Relaxed point defects in AgTlCd2S4 (P2221)

Each is one defect in a periodic cell, named by the atoms that it adds and removes. Nearby atoms may have rearranged, and its site needn't be the most stable one. Unless it was free, the lattice is the bulk crystal's, which may come from another functional.

One Ag vacancy (Ag7Cd16S32Tl8), relaxed in r2SCAN+rVV10:
63
Lattice="11.813 0 0 -5.9065 -11.6239 0 5.9065 0 -11.7171" pbc="T T T"
S 7.393 -5.78 -11.709
S 13.269 -5.816 -11.715
S 4.426 -2.902 -11.696
S 10.474 -2.797 -11.597
S 13.157 -0.131 -11.576
Tl 8.791 -10.221 -10.284
Cd 11.813 -7.294 -10.252
Cd 5.907 -7.238 -10.252
Cd 8.932 -4.309 -10.289
Ag 5.907 -1.439 -10.252
Tl 3.022 -10.221 -10.221
Cd 14.694 -4.309 -10.216
S 13.152 -2.797 -8.908
S 10.469 -0.131 -8.929
S -1.46 -11.61 -8.781
S 1.491 -8.738 -8.782
S 7.356 -8.71 -8.775
S 4.42 -5.78 -8.796
S 10.357 -5.816 -8.79
S 7.387 -2.902 -8.809
Ag 5.834 -10.234 -7.41
Cd 11.86 -4.316 -7.377
Tl 14.693 -1.495 -7.405
Tl 8.936 -1.422 -7.387
Ag 0.005 -10.17 -7.319
Cd 2.964 -7.256 -7.325
Cd 8.858 -7.255 -7.333
Cd 5.907 -4.33 -7.331
S 7.338 -11.615 -5.88
S -1.466 -8.715 -5.866
S 4.458 -8.734 -5.88
S 1.47 -5.799 -5.866
S 7.369 -5.8 -5.862
S 4.42 -2.876 -5.871
S 10.362 -2.911 -5.855
S 7.38 -0.022 -5.883
Tl -2.953 -10.204 -4.394
Tl 2.953 -10.18 -4.394
Cd 0.004 -7.259 -4.395
Cd 5.903 -7.259 -4.393
Cd 2.953 -4.342 -4.394
Cd 8.86 -4.345 -4.394
Ag 5.904 -1.45 -4.398
Ag 11.816 -1.45 -4.39
S -1.431 -11.615 -2.908
S 1.449 -8.734 -2.908
S 7.372 -8.715 -2.922
S -1.462 -5.8 -2.926
S 4.436 -5.799 -2.922
S 1.487 -2.876 -2.917
S 7.358 -2.911 -2.933
S 10.34 -0.022 -2.904
Ag 5.901 -10.17 -1.469
Cd -2.952 -7.255 -1.455
Cd 2.943 -7.256 -1.463
Cd 0 -4.33 -1.457
Ag 0.072 -10.234 -1.378
Cd 5.86 -4.316 -1.411
Tl 3.026 -1.495 -1.383
Tl 8.783 -1.422 -1.401
S -4.446 -11.61 -0.007
S -1.45 -8.71 -0.013
S 4.415 -8.738 -0.005
